Relaxed structures from a DFT study of a neutral As atom on Si's site in clean Si(001)-2×1, with its top layer of P

They can include metastable forms and reference structures, such as a clean host or a free molecule. Learned potentials proposed many of the starting structures, and made any amorphous part.

A slab (AsH32P16Si207, net moment 1 μB), relaxed in r2SCAN+rVV10 with the first 64 atoms held:
256
Lattice="15.3748 0 0 0 15.3748 0 0 0 32.5" pbc="T T F"
H 1.133 1.922 6
H 2.711 1.922 6
H 4.977 1.922 6
H 6.554 1.922 6
H 8.82 1.922 6
H 10.398 1.922 6
H 12.664 1.922 6
H 14.242 1.922 6
H 1.133 5.766 6
H 2.711 5.766 6
H 4.977 5.766 6
H 6.554 5.766 6
H 8.82 5.766 6
H 10.398 5.766 6
H 12.664 5.766 6
H 14.242 5.766 6
H 1.133 9.609 6
H 2.711 9.609 6
H 4.977 9.609 6
H 6.554 9.609 6
H 8.82 9.609 6
H 10.398 9.609 6
H 12.664 9.609 6
H 14.242 9.609 6
H 1.133 13.453 6
H 2.711 13.453 6
H 4.977 13.453 6
H 6.554 13.453 6
H 8.82 13.453 6
H 10.398 13.453 6
H 12.664 13.453 6
H 14.242 13.453 6
Si 0 1.922 6.968
Si 3.844 1.922 6.968
Si 7.687 1.922 6.968
Si 11.531 1.922 6.968
Si 0 5.766 6.968
Si 3.844 5.766 6.968
Si 7.687 5.766 6.968
Si 11.531 5.766 6.968
Si 0 9.609 6.968
Si 3.844 9.609 6.968
Si 7.687 9.609 6.968
Si 11.531 9.609 6.968
Si 0 13.453 6.968
Si 3.844 13.453 6.968
Si 7.687 13.453 6.968
Si 11.531 13.453 6.968
Si 0 0 8.327
Si 3.844 0 8.327
Si 7.687 0 8.327
Si 11.531 0 8.327
Si 0 3.844 8.327
Si 3.844 3.844 8.327
Si 7.687 3.844 8.327
Si 11.531 3.844 8.327
Si 0 7.687 8.327
Si 3.844 7.687 8.327
Si 7.687 7.687 8.327
Si 11.531 7.687 8.327
Si 0 11.531 8.327
Si 3.844 11.531 8.327
Si 7.687 11.531 8.327
Si 11.531 11.531 8.327
Si 1.922 0 9.679
Si 5.766 0 9.689
Si 9.609 0 9.679
Si 13.453 0 9.689
Si 1.922 3.843 9.679
Si 5.766 3.843 9.689
Si 9.609 3.843 9.679
Si 13.453 3.844 9.689
Si 1.922 7.687 9.679
Si 5.766 7.687 9.69
Si 9.609 7.687 9.679
Si 13.453 7.687 9.69
Si 1.922 11.531 9.679
Si 5.766 11.532 9.689
Si 9.609 11.531 9.679
Si 13.453 11.531 9.689
Si 1.921 1.922 11.033
Si 9.61 1.922 11.033
Si 1.922 5.765 11.033
Si 9.61 5.765 11.033
Si 1.921 9.609 11.033
Si 9.61 9.609 11.033
Si 1.922 13.453 11.033
Si 9.61 13.453 11.033
Si 5.766 1.922 11.053
Si 13.453 1.922 11.052
Si 5.766 5.765 11.052
Si 13.453 5.765 11.053
Si 5.765 9.61 11.052
Si 13.453 9.609 11.053
Si 5.766 13.453 11.053
Si 13.453 13.453 11.052
Si 0.011 1.922 12.401
Si 3.832 1.922 12.401
Si 7.699 1.922 12.401
Si 11.52 1.922 12.401
Si 0.012 5.765 12.402
Si 3.832 5.764 12.4
Si 7.699 5.764 12.401
Si 11.52 5.765 12.402
Si 0.011 9.61 12.402
Si 3.832 9.61 12.401
Si 7.699 9.61 12.4
Si 11.519 9.61 12.402
Si 0.011 13.453 12.401
Si 3.832 13.453 12.401
Si 7.699 13.453 12.401
Si 11.52 13.453 12.401
Si 0.018 0 13.76
Si 3.825 0 13.76
Si 7.706 0 13.76
Si 11.513 0 13.76
Si 0.017 3.843 13.76
Si 3.825 3.843 13.76
Si 7.707 3.844 13.76
Si 11.515 3.843 13.76
Si 0.018 7.687 13.76
Si 3.824 7.687 13.757
Si 7.707 7.687 13.757
Si 11.513 7.687 13.76
Si 0.016 11.532 13.76
Si 3.825 11.531 13.76
Si 7.706 11.531 13.76
Si 11.514 11.531 13.761
Si 5.766 0 15.08
Si 13.453 0 15.082
Si 5.766 3.84 15.08
Si 13.453 3.843 15.083
Si 5.766 7.687 15.076
Si 13.453 7.687 15.082
Si 5.766 11.535 15.08
Si 13.453 11.532 15.083
Si 1.921 0 15.156
Si 9.61 0 15.156
Si 1.921 3.842 15.156
Si 9.611 3.842 15.157
Si 1.923 7.688 15.155
Si 9.608 7.687 15.155
Si 1.92 11.533 15.156
Si 9.61 11.533 15.157
Si 5.766 1.921 16.425
Si 13.454 1.922 16.426
Si 5.765 5.764 16.417
Si 13.453 5.765 16.425
Si 5.766 9.61 16.417
Si 13.453 9.609 16.425
Si 5.765 13.454 16.425
Si 13.453 13.453 16.426
Si 1.921 1.921 16.532
Si 9.612 1.92 16.532
Si 1.917 5.768 16.53
Si 9.614 5.768 16.53
Si 1.918 9.607 16.529
Si 9.614 9.607 16.53
Si 1.919 13.455 16.531
Si 9.61 13.454 16.532
Si 3.901 1.919 17.834
Si 7.632 1.918 17.834
Si 11.589 1.921 17.837
Si 15.319 1.921 17.837
Si 3.901 5.75 17.826
Si 7.63 5.748 17.825
Si 11.589 5.765 17.839
Si 15.317 5.765 17.839
Si 3.901 9.627 17.824
Si 7.631 9.624 17.827
Si 11.589 9.609 17.839
Si 15.318 9.61 17.839
Si 3.899 13.457 17.834
Si 7.631 13.456 17.834
Si 11.588 13.454 17.837
Si 15.317 13.454 17.837
Si 3.853 7.69 19.147
Si 7.677 7.685 19.149
Si 3.924 0 19.197
Si 7.607 -0.001 19.197
Si 11.614 0 19.197
Si 15.292 -0.001 19.198
Si 3.924 3.839 19.197
Si 7.606 3.837 19.195
Si 11.615 3.842 19.197
Si 15.29 3.843 19.196
Si 11.621 7.687 19.196
Si 15.285 7.688 19.197
Si 3.925 11.537 19.195
Si 7.608 11.536 19.197
Si 11.616 11.532 19.196
Si 15.291 11.532 19.197
Si 1.921 0 20.386
Si 9.611 -0.001 20.386
Si 1.92 3.841 20.386
Si 9.61 3.839 20.385
Si 1.903 7.689 20.402
Si 9.628 7.686 20.402
Si 1.921 11.535 20.385
Si 9.612 11.534 20.386
Si 5.766 0 20.71
Si 13.453 0 20.714
Si 5.766 3.834 20.705
Si 13.453 3.843 20.715
As 5.765 7.687 20.701
Si 13.453 7.687 20.717
Si 5.766 11.54 20.704
Si 13.454 11.531 20.715
Si 1.922 1.921 21.67
Si 9.612 1.92 21.67
Si 1.918 5.76 21.67
Si 9.613 5.757 21.671
Si 1.918 9.617 21.67
Si 9.614 9.615 21.67
Si 1.92 13.455 21.67
Si 9.61 13.453 21.67
Si 5.767 1.92 22.138
Si 13.454 1.921 22.133
Si 13.453 5.765 22.133
Si 13.453 9.609 22.133
Si 5.765 13.454 22.138
Si 13.452 13.453 22.133
Si 5.767 5.713 22.178
Si 5.766 9.661 22.177
Si 0.226 1.92 23.238
Si 3.62 1.92 23.237
Si 7.914 1.919 23.238
Si 11.308 1.92 23.238
Si 0.223 5.767 23.24
Si 3.608 5.774 23.244
Si 7.923 5.772 23.244
Si 11.31 5.764 23.242
Si 0.223 9.61 23.241
Si 3.609 9.602 23.243
Si 7.925 9.599 23.244
Si 11.309 9.608 23.24
Si 0.223 13.455 23.238
Si 3.619 13.454 23.238
Si 7.912 13.455 23.237
Si 11.306 13.453 23.238
P 0.775 0.001 24.509
P 3.071 0 24.509
P 8.459 0 24.51
P 0.777 3.843 24.508
P 3.072 3.842 24.509
P 8.462 3.838 24.509
P 10.758 3.841 24.51
P 0.772 7.689 24.51
P 3.07 7.688 24.52
P 8.461 7.687 24.521
P 10.759 7.686 24.509
P 0.775 11.533 24.509
P 3.072 11.535 24.509
P 8.46 11.532 24.508
P 10.756 11.531 24.508
P 10.755 15.373 24.509

A slab (AsH32P16Si207, net moment 1 μB), relaxed in r2SCAN+rVV10 with the first 64 atoms held:
256
Lattice="15.3748 0 0 0 15.3748 0 0 0 32.5" pbc="T T F"
H 1.133 1.922 6
H 2.711 1.922 6
H 4.977 1.922 6
H 6.554 1.922 6
H 8.82 1.922 6
H 10.398 1.922 6
H 12.664 1.922 6
H 14.242 1.922 6
H 1.133 5.766 6
H 2.711 5.766 6
H 4.977 5.766 6
H 6.554 5.766 6
H 8.82 5.766 6
H 10.398 5.766 6
H 12.664 5.766 6
H 14.242 5.766 6
H 1.133 9.609 6
H 2.711 9.609 6
H 4.977 9.609 6
H 6.554 9.609 6
H 8.82 9.609 6
H 10.398 9.609 6
H 12.664 9.609 6
H 14.242 9.609 6
H 1.133 13.453 6
H 2.711 13.453 6
H 4.977 13.453 6
H 6.554 13.453 6
H 8.82 13.453 6
H 10.398 13.453 6
H 12.664 13.453 6
H 14.242 13.453 6
Si 0 1.922 6.968
Si 3.844 1.922 6.968
Si 7.687 1.922 6.968
Si 11.531 1.922 6.968
Si 0 5.766 6.968
Si 3.844 5.766 6.968
Si 7.687 5.766 6.968
Si 11.531 5.766 6.968
Si 0 9.609 6.968
Si 3.844 9.609 6.968
Si 7.687 9.609 6.968
Si 11.531 9.609 6.968
Si 0 13.453 6.968
Si 3.844 13.453 6.968
Si 7.687 13.453 6.968
Si 11.531 13.453 6.968
Si 0 0 8.327
Si 3.844 0 8.327
Si 7.687 0 8.327
Si 11.531 0 8.327
Si 0 3.844 8.327
Si 3.844 3.844 8.327
Si 7.687 3.844 8.327
Si 11.531 3.844 8.327
Si 0 7.687 8.327
Si 3.844 7.687 8.327
Si 7.687 7.687 8.327
Si 11.531 7.687 8.327
Si 0 11.531 8.327
Si 3.844 11.531 8.327
Si 7.687 11.531 8.327
Si 11.531 11.531 8.327
Si 1.922 0 9.68
Si 5.766 0 9.69
Si 9.609 0 9.679
Si 13.453 0 9.69
Si 1.922 3.844 9.679
Si 5.766 3.844 9.69
Si 9.609 3.843 9.679
Si 13.453 3.844 9.69
Si 1.922 7.687 9.679
Si 5.766 7.687 9.689
Si 9.609 7.687 9.678
Si 13.453 7.687 9.689
Si 1.922 11.531 9.679
Si 5.766 11.531 9.69
Si 9.609 11.531 9.679
Si 13.453 11.531 9.69
Si 1.922 1.923 11.033
Si 9.609 1.922 11.033
Si 1.922 5.765 11.032
Si 9.609 5.765 11.032
Si 1.922 9.609 11.032
Si 9.609 9.609 11.032
Si 1.922 13.452 11.033
Si 9.609 13.453 11.033
Si 5.766 1.922 11.053
Si 13.453 1.922 11.053
Si 5.765 5.766 11.052
Si 13.453 5.766 11.052
Si 5.765 9.609 11.052
Si 13.453 9.609 11.052
Si 5.766 13.453 11.053
Si 13.453 13.453 11.053
Si 0.011 1.923 12.402
Si 3.832 1.922 12.402
Si 7.7 1.922 12.402
Si 11.519 1.922 12.402
Si 0.012 5.766 12.401
Si 3.832 5.765 12.4
Si 7.699 5.765 12.4
Si 11.519 5.765 12.4
Si 0.012 9.609 12.4
Si 3.832 9.609 12.401
Si 7.7 9.61 12.4
Si 11.519 9.609 12.4
Si 0.011 13.452 12.402
Si 3.832 13.452 12.402
Si 7.699 13.453 12.402
Si 11.519 13.453 12.402
Si 0.019 0 13.76
Si 3.825 0 13.759
Si 7.705 0 13.76
Si 11.513 0 13.76
Si 0.019 3.845 13.76
Si 3.825 3.845 13.76
Si 7.706 3.845 13.76
Si 11.513 3.845 13.76
Si 0.02 7.688 13.759
Si 3.824 7.687 13.759
Si 7.705 7.688 13.758
Si 11.514 7.687 13.758
Si 0.019 11.53 13.76
Si 3.825 11.53 13.76
Si 7.706 11.53 13.76
Si 11.512 11.53 13.76
Si 5.765 0 15.079
Si 13.453 0 15.079
Si 5.767 3.844 15.081
Si 13.452 3.844 15.081
Si 5.765 7.687 15.077
Si 13.453 7.687 15.077
Si 5.767 11.531 15.081
Si 13.452 11.531 15.081
Si 1.922 0 15.156
Si 9.609 0 15.156
Si 1.922 3.844 15.157
Si 9.609 3.842 15.156
Si 1.922 7.687 15.157
Si 9.609 7.687 15.153
Si 1.922 11.531 15.157
Si 9.609 11.533 15.156
Si 5.763 1.922 16.421
Si 13.456 1.922 16.421
Si 5.761 5.77 16.422
Si 13.458 5.77 16.422
Si 5.761 9.605 16.422
Si 13.457 9.605 16.422
Si 5.763 13.453 16.421
Si 13.456 13.453 16.421
Si 1.922 1.922 16.53
Si 9.609 1.922 16.531
Si 1.922 5.766 16.53
Si 9.609 5.767 16.529
Si 1.922 9.609 16.53
Si 9.609 9.608 16.529
Si 1.922 13.452 16.53
Si 9.609 13.453 16.531
Si 3.899 1.922 17.834
Si 7.628 1.919 17.83
Si 11.59 1.92 17.83
Si 15.319 1.921 17.833
Si 3.899 5.765 17.835
Si 7.63 5.754 17.83
Si 11.588 5.754 17.829
Si 15.32 5.764 17.835
Si 3.899 9.611 17.835
Si 7.63 9.62 17.829
Si 11.588 9.621 17.83
Si 15.319 9.61 17.835
Si 3.899 13.453 17.833
Si 7.629 13.455 17.83
Si 11.59 13.456 17.83
Si 15.319 13.453 17.834
Si 3.924 0 19.192
Si 7.6 0 19.192
Si 11.618 0 19.191
Si 15.294 0 19.192
Si 3.922 3.843 19.193
Si 7.592 3.839 19.193
Si 11.625 3.84 19.193
Si 15.296 3.842 19.193
Si 3.923 7.688 19.189
Si 7.534 7.687 19.17
Si 11.685 7.687 19.17
Si 15.296 7.687 19.189
Si 3.923 11.532 19.193
Si 7.593 11.535 19.193
Si 11.626 11.536 19.194
Si 15.296 11.532 19.193
Si 1.922 0 20.382
Si 9.609 0 20.369
Si 1.921 3.843 20.384
Si 9.609 3.835 20.355
Si 1.922 7.687 20.384
As 9.609 7.687 20.375
Si 1.922 11.532 20.384
Si 9.609 11.539 20.355
Si 5.762 0 20.706
Si 13.456 0 20.706
Si 5.758 3.841 20.71
Si 13.46 3.841 20.71
Si 5.744 7.687 20.726
Si 13.474 7.687 20.726
Si 5.759 11.534 20.71
Si 13.461 11.534 20.71
Si 1.922 1.921 21.665
Si 9.609 1.921 21.655
Si 9.609 5.722 21.691
Si 1.922 5.765 21.663
Si 1.922 9.61 21.663
Si 9.609 9.653 21.691
Si 1.922 13.454 21.665
Si 9.609 13.454 21.655
Si 5.761 1.92 22.126
Si 13.457 1.919 22.126
Si 5.751 5.76 22.129
Si 13.467 5.76 22.129
Si 5.751 9.615 22.129
Si 13.468 9.615 22.129
Si 5.761 13.455 22.126
Si 13.458 13.455 22.126
Si 0.226 1.92 23.234
Si 3.617 1.92 23.235
Si 7.91 1.92 23.219
Si 11.308 1.92 23.219
Si 0.233 5.765 23.238
Si 3.61 5.764 23.238
Si 7.893 5.78 23.231
Si 11.325 5.779 23.231
Si 0.233 9.611 23.238
Si 3.61 9.611 23.238
Si 7.893 9.595 23.231
Si 11.326 9.595 23.231
Si 0.226 13.455 23.235
Si 3.618 13.454 23.234
Si 7.91 13.455 23.22
Si 11.309 13.454 23.219
P 0.773 0.001 24.505
P 3.07 0 24.505
P 8.461 0 24.489
P 10.757 0 24.488
P 0.774 3.843 24.505
P 3.07 3.841 24.505
P 8.459 3.854 24.472
P 10.759 3.852 24.473
P 0.774 7.688 24.507
P 3.069 7.687 24.507
P 8.46 7.688 24.495
P 10.757 7.687 24.494
P 0.774 11.534 24.505
P 3.07 11.532 24.505
P 8.46 11.523 24.472
P 10.76 11.521 24.472

A slab (AsH32P16Si207, net moment 0.9 μB), relaxed in r2SCAN+rVV10 with the first 64 atoms held:
256
Lattice="15.3748 0 0 0 15.3748 0 0 0 32.5" pbc="T T F"
H 1.133 1.922 6
H 2.711 1.922 6
H 4.977 1.922 6
H 6.554 1.922 6
H 8.82 1.922 6
H 10.398 1.922 6
H 12.664 1.922 6
H 14.242 1.922 6
H 1.133 5.766 6
H 2.711 5.766 6
H 4.977 5.766 6
H 6.554 5.766 6
H 8.82 5.766 6
H 10.398 5.766 6
H 12.664 5.766 6
H 14.242 5.766 6
H 1.133 9.609 6
H 2.711 9.609 6
H 4.977 9.609 6
H 6.554 9.609 6
H 8.82 9.609 6
H 10.398 9.609 6
H 12.664 9.609 6
H 14.242 9.609 6
H 1.133 13.453 6
H 2.711 13.453 6
H 4.977 13.453 6
H 6.554 13.453 6
H 8.82 13.453 6
H 10.398 13.453 6
H 12.664 13.453 6
H 14.242 13.453 6
Si 0 1.922 6.968
Si 3.844 1.922 6.968
Si 7.687 1.922 6.968
Si 11.531 1.922 6.968
Si 0 5.766 6.968
Si 3.844 5.766 6.968
Si 7.687 5.766 6.968
Si 11.531 5.766 6.968
Si 0 9.609 6.968
Si 3.844 9.609 6.968
Si 7.687 9.609 6.968
Si 11.531 9.609 6.968
Si 0 13.453 6.968
Si 3.844 13.453 6.968
Si 7.687 13.453 6.968
Si 11.531 13.453 6.968
Si 0 0 8.327
Si 3.844 0 8.327
Si 7.687 0 8.327
Si 11.531 0 8.327
Si 0 3.844 8.327
Si 3.844 3.844 8.327
Si 7.687 3.844 8.327
Si 11.531 3.844 8.327
Si 0 7.687 8.327
Si 3.844 7.687 8.327
Si 7.687 7.687 8.327
Si 11.531 7.687 8.327
Si 0 11.531 8.327
Si 3.844 11.531 8.327
Si 7.687 11.531 8.327
Si 11.531 11.531 8.327
Si 1.922 0.001 9.68
Si 5.765 0 9.69
Si 9.609 0 9.679
Si 13.453 0 9.689
Si 1.922 3.844 9.68
Si 5.766 3.843 9.689
Si 9.609 3.843 9.679
Si 13.453 3.843 9.69
Si 1.922 7.688 9.679
Si 5.766 7.688 9.689
Si 9.609 7.688 9.678
Si 13.453 7.688 9.69
Si 1.922 11.531 9.68
Si 5.765 11.532 9.69
Si 9.609 11.532 9.679
Si 13.453 11.531 9.69
Si 1.923 1.923 11.035
Si 9.61 1.922 11.032
Si 1.921 5.766 11.033
Si 9.609 5.766 11.031
Si 1.922 9.609 11.034
Si 9.609 9.61 11.032
Si 1.921 13.453 11.033
Si 9.608 13.453 11.033
Si 5.765 1.922 11.052
Si 13.454 1.921 11.051
Si 5.764 5.766 11.051
Si 13.453 5.766 11.052
Si 5.764 9.609 11.052
Si 13.453 9.609 11.052
Si 5.765 13.454 11.052
Si 13.452 13.453 11.052
Si 0.012 1.922 12.402
Si 3.834 1.922 12.403
Si 7.699 1.919 12.399
Si 11.521 1.919 12.4
Si 0.011 5.766 12.402
Si 3.833 5.766 12.401
Si 7.699 5.766 12.398
Si 11.518 5.766 12.401
Si 0.011 9.61 12.402
Si 3.833 9.61 12.404
Si 7.698 9.613 12.399
Si 11.519 9.611 12.401
Si 0.011 13.454 12.401
Si 3.831 13.453 12.4
Si 7.698 13.454 12.4
Si 11.518 13.453 12.4
Si 0.016 0.001 13.76
Si 3.823 -0.001 13.76
Si 7.704 0.001 13.761
Si 0.018 3.844 13.76
Si 3.823 3.848 13.763
Si 7.706 3.843 13.754
Si 11.517 3.845 13.757
Si 0.017 7.689 13.761
Si 3.823 7.683 13.763
Si 7.704 7.69 13.755
Si 11.516 7.686 13.759
Si 0.017 11.532 13.759
Si 3.822 11.533 13.76
Si 7.704 11.532 13.76
Si 11.512 11.532 13.76
Si 11.514 15.373 13.76
Si 13.452 0 15.082
Si 5.771 3.833 15.079
Si 9.609 3.828 15.147
Si 13.453 3.842 15.082
Si 5.77 7.701 15.079
Si 9.607 7.702 15.149
Si 13.453 7.69 15.084
Si 5.763 11.535 15.079
Si 13.452 11.533 15.081
Si 5.763 15.372 15.08
Si 1.92 0 15.157
Si 1.921 3.844 15.159
Si 1.92 7.689 15.159
Si 1.919 11.533 15.157
Si 9.608 11.535 15.154
Si 9.609 15.372 15.154
Si 5.757 1.916 16.425
Si 13.453 1.921 16.424
Si 5.701 5.767 16.397
Si 13.453 5.766 16.421
Si 5.757 9.616 16.425
Si 13.453 9.612 16.424
Si 5.761 13.454 16.426
Si 13.452 13.454 16.424
Si 1.916 1.923 16.531
Si 9.61 1.917 16.53
Si 1.917 5.767 16.529
Si 9.68 5.763 16.483
Si 1.916 9.612 16.531
Si 9.61 9.616 16.531
Si 1.919 13.453 16.531
Si 9.609 13.453 16.532
Si 3.891 1.922 17.838
Si 7.628 1.913 17.821
Si 11.587 1.922 17.836
Si 15.315 1.922 17.837
As 7.631 5.768 17.836
Si 11.603 5.766 17.849
Si 15.315 5.766 17.84
Si 3.891 9.614 17.838
Si 7.627 9.621 17.822
Si 11.587 9.613 17.836
Si 15.316 9.611 17.837
Si 3.895 13.455 17.834
Si 7.629 13.454 17.833
Si 11.587 13.454 17.834
Si 15.316 13.454 17.837
Si 3.883 5.768 17.854
Si 3.919 0 19.195
Si 7.601 0.001 19.2
Si 11.612 0 19.194
Si 15.29 0.001 19.196
Si 3.915 3.842 19.199
Si 7.605 3.788 19.238
Si 11.619 3.842 19.198
Si 15.29 3.843 19.196
Si 3.915 7.693 19.199
Si 7.602 7.746 19.24
Si 11.619 7.693 19.196
Si 15.289 7.689 19.196
Si 3.918 11.536 19.197
Si 7.602 11.532 19.2
Si 11.611 11.534 19.195
Si 15.291 11.532 19.196
Si 1.917 0.001 20.388
Si 9.608 0.001 20.383
Si 1.914 3.845 20.391
Si 9.623 3.851 20.392
Si 1.913 7.689 20.391
Si 9.622 7.682 20.392
Si 1.916 11.534 20.389
Si 9.608 11.533 20.383
Si 5.758 0.002 20.709
Si 13.451 0.001 20.711
Si 13.455 3.844 20.715
Si 5.746 3.853 20.718
Si 5.745 7.684 20.72
Si 13.454 7.689 20.714
Si 5.758 11.533 20.71
Si 13.45 11.533 20.711
Si 1.918 1.922 21.672
Si 9.603 1.92 21.667
Si 1.914 5.768 21.674
Si 9.602 5.767 21.68
Si 1.917 9.612 21.672
Si 9.604 9.613 21.668
Si 1.916 13.456 21.673
Si 9.603 13.454 21.668
Si 5.76 1.922 22.129
Si 13.452 1.922 22.131
Si 5.756 5.768 22.142
Si 13.449 5.767 22.131
Si 5.759 9.614 22.131
Si 13.451 9.612 22.131
Si 5.757 13.455 22.129
Si 13.449 13.454 22.129
Si 0.22 1.923 23.24
Si 3.613 1.924 23.242
Si 7.905 1.924 23.234
Si 11.305 1.925 23.236
Si 0.216 5.769 23.244
Si 3.611 5.767 23.243
Si 7.902 5.768 23.246
Si 11.306 5.766 23.241
Si 0.22 9.611 23.241
Si 3.611 9.611 23.243
Si 7.905 9.61 23.234
Si 11.306 9.609 23.236
Si 0.216 13.457 23.242
Si 3.615 13.454 23.24
Si 7.902 13.455 23.234
Si 11.304 13.453 23.234
P 0.768 0.002 24.512
P 3.066 0.003 24.514
P 8.452 0.003 24.505
P 10.749 0.004 24.505
P 0.769 3.846 24.512
P 3.064 3.842 24.514
P 8.455 3.845 24.509
P 10.753 3.842 24.51
P 0.766 7.691 24.514
P 3.063 7.692 24.515
P 8.455 7.691 24.51
P 10.753 7.69 24.51
P 0.769 11.534 24.511
P 3.064 11.531 24.513
P 8.454 11.533 24.504
P 10.751 11.529 24.505
